Relaxed structures from a DFT study of the gas-phase ligand exchange SiHCl3 + Al(CH3)3 → SiHCl2CH3 + Al(CH3)2Cl

They can include metastable forms and fragments. Learned potentials proposed many of the starting structures.

The products' complex (1 Al, 3 C, 3 Cl, 10 H and 1 Si atoms, singlet), relaxed in ωB97X-D3(BJ):
18
pbc="F F F"
Cl -1.393 -0.066 0.97
Si -0.487 1.717 1.627
H -0.972 2.785 0.747
Cl 0.322 1.426 -1.678
Cl -1.295 2.006 3.482
Al -0.237 -0.602 -1.229
C 1.213 -1.704 -0.543
H 1.885 -2.014 -1.362
H 1.835 -1.177 0.199
H 0.833 -2.625 -0.068
C 1.329 1.47 1.768
H 1.777 2.372 2.215
H 1.543 0.613 2.424
H 1.778 1.301 0.78
C -1.794 -1.271 -2.179
H -2.222 -2.164 -1.693
H -1.528 -1.56 -3.21
H -2.588 -0.509 -2.25
